Relaxed point defects in TaLaNi2Si2 (P63/mmc)

Each is one defect in a periodic cell, named by the atoms that it adds and removes. Nearby atoms may have rearranged, and its site needn't be the most stable one. Unless it was free, the lattice is the bulk crystal's, which may come from another functional.

One La vacancy (La13Ni28Si28Ta14), relaxed in r2SCAN:
83
Lattice="8.1086 7.0223 0 2.0272 -10.5334 0 0 0 -14.2253" pbc="T T T"
Ta 0 0 -14.166
Ta 4.064 -0.005 -14.222
Ta 8.108 0.011 -14.222
Ta 6.072 3.505 -14.222
Ni 2.026 -8.182 -13.098
Ni 4.054 -4.682 -13.075
Ni 8.1 -4.688 -13.098
Ni 2.037 -1.174 -13.098
Ni 6.097 -1.173 -13.078
Ni 4.044 2.329 -13.078
Ni 8.103 2.356 -13.078
Si 6.071 -5.861 -12.768
Si 2.024 -5.838 -12.768
Si 8.131 -2.353 -12.785
Si 4.067 -2.345 -12.768
Si 2.005 1.158 -12.785
Si 6.081 1.17 -12.752
Si 8.109 4.707 -12.785
La 4.028 -7.039 -10.669
La 2.026 -3.48 -10.669
La 6.109 -3.526 -10.669
La 4.029 -0.015 -10.669
La 8.135 -0.014 -10.669
La 6.081 3.541 -10.669
Si 6.071 -5.861 -8.57
Si 2.024 -5.838 -8.57
Si 8.131 -2.353 -8.553
Si 4.067 -2.345 -8.57
Si 2.005 1.158 -8.553
Si 6.081 1.17 -8.586
Si 8.109 4.707 -8.553
Ni 4.054 -4.682 -8.263
Ni 6.097 -1.173 -8.26
Ni 4.044 2.329 -8.26
Ni 8.103 2.356 -8.26
Ni 2.026 -8.182 -8.24
Ni 8.1 -4.688 -8.24
Ni 2.037 -1.174 -8.24
Ta 0 0 -7.172
Ta 4.052 -7.018 -7.113
Ta 2.032 -3.511 -7.113
Ta 6.079 -3.516 -7.113
Ta 4.064 -0.005 -7.116
Ta 8.108 0.011 -7.116
Ta 6.072 3.505 -7.116
Ni 2.025 -5.858 -5.981
Ni 6.088 -5.85 -5.981
Ni 4.05 -2.336 -5.981
Ni 8.105 -2.338 -5.976
Ni 2.032 1.172 -5.976
Ni 6.081 1.17 -5.978
Ni 8.108 4.677 -5.976
Si 2.026 -8.204 -5.667
Si 4.054 -4.682 -5.663
Si 8.119 -4.677 -5.667
Si 2.018 -1.164 -5.667
Si 6.085 -1.172 -5.665
Si 4.052 2.339 -5.665
Si 8.108 2.344 -5.665
La 4.049 -7.026 -3.556
La 2.027 -3.505 -3.556
La 6.087 -3.514 -3.556
La 0 0 -3.556
La 4.051 -0.001 -3.556
La 8.111 -0.002 -3.556
La 6.082 3.514 -3.556
Si 4.054 -4.682 -1.45
Si 2.026 -8.204 -1.446
Si 8.119 -4.677 -1.446
Si 2.018 -1.164 -1.446
Si 6.085 -1.172 -1.448
Si 4.052 2.339 -1.448
Si 8.108 2.344 -1.448
Ni 2.025 -5.858 -1.132
Ni 6.088 -5.85 -1.132
Ni 4.05 -2.336 -1.132
Ni 8.105 -2.338 -1.137
Ni 2.032 1.172 -1.137
Ni 6.081 1.17 -1.135
Ni 8.108 4.677 -1.137
Ta 4.052 -7.018 0.001
Ta 2.032 -3.511 0.001
Ta 6.079 -3.516 0.001

One Ta vacancy (La14Ni28Si28Ta13), relaxed in r2SCAN:
83
Lattice="8.1086 7.0223 0 2.0272 -10.5334 0 0 0 -14.2253" pbc="T T T"
Ta 4.031 0.002 -14.223
Ta 8.119 -0.021 -14.223
Ta 6.094 3.531 -14.223
Ni 2.028 -8.169 -13.116
Ni 4.054 -4.682 -13.092
Ni 8.088 -4.693 -13.116
Ni 2.047 -1.183 -13.116
Ni 6.086 -1.172 -13.087
Ni 4.05 2.338 -13.087
Ni 8.108 2.346 -13.087
Si 6.075 -5.857 -12.78
Si 2.026 -5.844 -12.78
Si 8.151 -2.364 -12.828
Si 4.062 -2.344 -12.78
Si 1.986 1.145 -12.828
Si 6.081 1.17 -12.783
Si 8.108 4.73 -12.828
La 4.053 -7.037 -10.677
La 2.015 -3.502 -10.677
La 6.095 -3.505 -10.677
La 0 0 -10.692
La 4.041 0.003 -10.679
La 8.113 -0.014 -10.679
La 6.091 3.521 -10.679
Si 6.079 -5.852 -8.568
Si 2.028 -5.85 -8.568
Si 4.056 -2.342 -8.568
Si 8.111 -2.342 -8.58
Si 2.025 1.169 -8.58
Si 6.081 1.17 -8.574
Si 8.109 4.684 -8.58
Ni 4.054 -4.682 -8.252
Ni 2.028 -8.193 -8.248
Ni 8.109 -4.681 -8.248
Ni 2.026 -1.171 -8.248
Ni 6.082 -1.169 -8.248
Ni 4.055 2.34 -8.248
Ni 8.108 2.341 -8.248
Ta 4.053 -7.023 -7.111
Ta 2.027 -3.51 -7.111
Ta 6.083 -3.512 -7.111
Ta 0 0 -7.113
Ta 4.053 0 -7.114
Ta 8.109 -0.001 -7.114
Ta 6.083 3.512 -7.114
Ni 2.028 -5.852 -5.977
Ni 6.081 -5.851 -5.977
Ni 4.054 -2.342 -5.977
Ni 8.109 -2.34 -5.978
Ni 2.027 1.17 -5.978
Ni 6.081 1.17 -5.974
Ni 8.108 4.682 -5.978
Si 4.054 -4.682 -5.651
Si 6.08 -1.169 -5.658
Si 4.057 2.341 -5.658
Si 8.108 2.339 -5.658
Si 2.027 -8.195 -5.646
Si 8.111 -4.68 -5.646
Si 2.025 -1.169 -5.646
La 4.045 -7.033 -3.547
La 2.023 -3.498 -3.547
La 6.095 -3.514 -3.547
La 0 0 -3.533
La 4.041 -0.006 -3.548
La 8.121 -0.009 -3.548
La 6.083 3.526 -3.548
Si 2.028 -8.241 -1.397
Si 4.054 -4.682 -1.442
Si 8.15 -4.657 -1.397
Si 6.074 -1.167 -1.445
Si 1.985 -1.147 -1.397
Si 4.061 2.346 -1.445
Si 8.11 2.333 -1.445
Ni 2.028 -5.857 -1.139
Ni 6.085 -5.849 -1.139
Ni 4.05 -2.339 -1.139
Ni 8.088 -2.328 -1.11
Ni 2.048 1.182 -1.11
Ni 6.081 1.17 -1.133
Ni 8.108 4.658 -1.11
Ta 4.041 -7.042 -0.002
Ta 2.017 -3.49 -0.002
Ta 6.105 -3.513 -0.002

One Ni vacancy (La14Ni27Si28Ta14), relaxed in r2SCAN:
83
Lattice="8.1086 7.0223 0 2.0272 -10.5334 0 0 0 -14.2253" pbc="T T T"
Ta 2.027 -10.458 -14.205
Ta 3.989 -7.06 -14.205
Ta 2.037 -3.508 -14.222
Ta 6.074 -3.505 -14.222
Ta 4.053 -0.01 -14.222
Ta 8.174 -0.038 -14.205
Ta 6.081 3.511 -14.206
Ni 4.069 -4.677 -13.061
Ni 8.103 -4.7 -13.075
Ni 2.024 -1.186 -13.061
Ni 6.07 -1.16 -13.061
Ni 4.073 2.345 -13.075
Ni 8.095 2.355 -13.075
Si 6.067 -5.858 -12.79
Si 2.026 -5.848 -12.803
Si 4.054 -2.341 -12.773
Si 8.106 -2.344 -12.803
Si 2.031 1.169 -12.803
Si 6.094 1.161 -12.79
Si 8.111 4.697 -12.79
La 4.064 -7.018 -10.676
La 2.025 -3.512 -10.669
La 6.083 -3.513 -10.669
La 4.055 0.002 -10.669
La 8.1 0.006 -10.676
La 6.081 3.511 -10.665
La 8.108 7.011 -10.676
Si 2.027 -5.854 -8.573
Si 6.08 -5.853 -8.574
Si 4.054 -2.341 -8.571
Si 8.11 -2.34 -8.573
Si 2.025 1.171 -8.573
Si 6.083 1.17 -8.574
Si 8.109 4.683 -8.574
Ni 2.027 -8.193 -8.249
Ni 4.053 -4.68 -8.245
Ni 8.106 -4.68 -8.245
Ni 2.029 -1.169 -8.245
Ni 6.081 -1.172 -8.245
Ni 4.054 2.338 -8.245
Ni 8.111 2.342 -8.245
Ta 4.057 -7.021 -7.119
Ta 2.027 -3.511 -7.112
Ta 6.081 -3.511 -7.112
Ta 4.055 0 -7.112
Ta 8.107 0.002 -7.119
Ta 6.081 3.511 -7.114
Ta 8.108 7.02 -7.119
Ni 2.028 -5.851 -5.964
Ni 6.081 -5.852 -5.964
Ni 4.054 -2.341 -5.961
Ni 8.108 -2.341 -5.964
Ni 2.027 1.17 -5.964
Ni 6.082 1.17 -5.964
Ni 8.109 4.682 -5.964
Si 2.027 -8.193 -5.691
Si 4.055 -4.681 -5.667
Si 8.107 -4.683 -5.668
Si 2.028 -1.171 -5.667
Si 6.08 -1.17 -5.667
Si 4.057 2.34 -5.668
Si 8.108 2.343 -5.668
La 4.065 -7.021 -3.557
La 8.102 0.008 -3.557
La 8.105 7.013 -3.557
La 2.029 -3.514 -3.544
La 6.083 -3.508 -3.544
La 4.051 0 -3.544
La 6.081 3.511 -3.541
Si 2.027 -8.193 -1.556
Si 4.054 -4.7 -1.438
Si 8.11 -4.677 -1.434
Si 2.011 -1.161 -1.438
Si 6.098 -1.162 -1.438
Si 4.05 2.34 -1.434
Si 8.112 2.337 -1.434
Ni 2.025 -5.874 -1.102
Ni 6.065 -5.866 -1.097
Ni 4.054 -2.341 -1.134
Ni 8.129 -2.331 -1.102
Ni 2.009 1.183 -1.102
Ni 6.102 1.163 -1.097
Ni 8.105 4.703 -1.097

One Si vacancy (La14Ni28Si27Ta14), relaxed in r2SCAN:
83
Lattice="8.1086 7.0223 0 2.0272 -10.5334 0 0 0 -14.2253" pbc="T T T"
Ta 2.028 -3.509 -14.224
Ta 6.079 -3.511 -14.224
Ta 4.056 -0.002 -14.224
Ni 2.027 -8.193 -13.091
Ni 4.055 -4.68 -13.097
Ni 8.107 -4.683 -13.103
Ni 2.028 -1.172 -13.097
Ni 6.079 -1.171 -13.097
Ni 4.057 2.34 -13.103
Ni 8.108 2.343 -13.103
Si 2.026 -5.851 -12.761
Si 6.081 -5.855 -12.767
Si 4.054 -2.341 -12.764
Si 8.108 -2.342 -12.761
Si 2.029 1.17 -12.761
Si 6.085 1.171 -12.767
Si 8.106 4.684 -12.767
La 4.065 -7.018 -10.672
La 2.022 -3.505 -10.659
La 6.079 -3.519 -10.659
La 4.062 0.002 -10.659
La 8.099 0.007 -10.672
La 6.081 3.511 -10.658
La 8.107 7.011 -10.672
Si 2.029 -5.855 -8.55
Si 8.11 -2.338 -8.55
Si 2.024 1.171 -8.55
Ni 2.027 -8.193 -8.491
Si 6.057 -5.868 -8.526
Si 4.054 -2.341 -8.544
Si 6.108 1.158 -8.526
Si 8.107 4.711 -8.526
Ni 4.063 -4.689 -8.235
Ni 8.114 -4.684 -8.22
Ni 2.016 -1.174 -8.235
Ni 6.084 -1.159 -8.235
Ni 4.053 2.347 -8.22
Ni 8.104 2.337 -8.22
Ta 2.026 -3.514 -7.108
Ta 6.085 -3.511 -7.108
Ta 4.052 0.003 -7.108
Ta 6.081 3.511 -7.125
Ta 2.027 -10.375 -7.036
Ta 3.917 -7.102 -7.036
Ta 8.246 -0.079 -7.036
Ni 6.047 -5.88 -6.004
Ni 2.027 -5.789 -6.022
Ni 8.054 -2.373 -6.022
Ni 4.054 -2.341 -5.979
Ni 2.082 1.139 -6.022
Ni 6.123 1.155 -6.004
Ni 8.101 4.725 -6.004
Si 4.068 -4.685 -5.654
Si 8.102 -4.697 -5.652
Si 2.017 -1.181 -5.654
Si 6.077 -1.156 -5.654
Si 4.071 2.343 -5.652
Si 8.099 2.354 -5.652
La 4.045 -7.033 -3.557
La 2.026 -3.516 -3.56
La 6.086 -3.509 -3.56
La 10.131 -3.497 -3.557
La 4.051 0.003 -3.56
La 8.123 -0.003 -3.557
La 6.081 3.511 -3.561
Si 2.027 -8.193 -1.508
Si 4.055 -4.684 -1.454
Si 8.111 -4.682 -1.453
Si 2.025 -1.17 -1.454
Si 6.083 -1.168 -1.454
Si 4.053 2.343 -1.453
Si 8.108 2.339 -1.453
Ni 6.081 -5.852 -1.152
Ni 6.082 1.17 -1.152
Ni 8.109 4.682 -1.152
Ni 2.027 -5.849 -1.133
Ni 4.054 -2.341 -1.149
Ni 8.106 -2.343 -1.133
Ni 2.03 1.169 -1.133
Ta 2.028 -10.526 -0.007
Ta 4.048 -7.025 -0.007
Ta 8.114 -0.005 -0.007
Ta 6.081 3.511 0
